Computed properties of Sc2BiSbSe6 (Cm)

Sc2BiSbSe6 was derived from ScBiSe3 (R3m; itself a constructed crystal) by replacing 50% of the Bi by Sb in an ordered pattern.

The geometry is from r2SCAN+D3(BJ) (our DFT code, 500 eV cutoff) under symmetry constraints. Single-point runs followed with the hybrid HSE06+D3(BJ) (VASP). Values from rVV10 (our DFT code) follow a separate relaxation.

Computing times, on virtual CPUs of a shared AMD EPYC server
Method | k-points | One run
r2SCAN+D3(BJ) (our DFT code) | 7×4×7 | 3.4 min on 1 CPU
rVV10 (our DFT code) | 7×4×7 | 2.1 min on 1 CPU
HLE17 (VASP) | 7×4×7 | not given
r2SCAN+D3(BJ)-ATM (our DFT code) | 7×4×7 | 1.7 min on 1 CPU
HISS+SOC (our DFT code) | 4×2×4 | 5.7 min on 6 CPUs
HSE06+D3(BJ) (VASP) | 4×2×4 | not given
One run is the wall time to compute the 10-atom cell from scratch, at fixed geometry with those k-points, plus any analysis of its bands, orbitals and charges, which differs between methods.

Spin-orbit coupling is left out of the properties listed below, though the crystal holds Bi and Sb.

data_Sc2BiSbSe6
_symmetry_space_group_name_H-M 'Cm'
_symmetry_Int_Tables_number 8
_cell_length_a 19.216
_cell_length_b 3.956
_cell_length_c 6.853
_cell_angle_alpha 90
_cell_angle_beta 96.86
_cell_angle_gamma 90
loop_
_atom_site_label
_atom_site_fract_x
_atom_site_fract_y
_atom_site_fract_z
Sc1 0.9977 0 0.9994
Sc2 0.498 0 0.4994
Se1 0.9286 0 0.3094
Se2 0.4294 0 0.8099
Se3 0.0858 0 0.6953
Se4 0.5849 0 0.1953
Se5 0.2761 0 0.0845
Se6 0.7764 0 0.6
Sb1 0.6967 0 0.8963
Bi1 0.1913 0 0.3988

Band gap (eV): r2SCAN+D3(BJ) gives 1.16, HSE06+D3(BJ) gives 1.37, rVV10 gives 0.83
Formation energy (eV/atom): r2SCAN+D3(BJ) gives −1.141, rVV10 gives −0.974
Volume per atom (Å³): r2SCAN+D3(BJ) gives 25.86, rVV10 gives 26.78
Bulk modulus (GPa): r2SCAN+D3(BJ) gives 37, rVV10 gives 38

In r2SCAN+D3(BJ) the gap is direct in this ordered cell; the valence edge is mainly Se p.

At 0 K, rVV10 finds no imaginary vibration at the zone centre.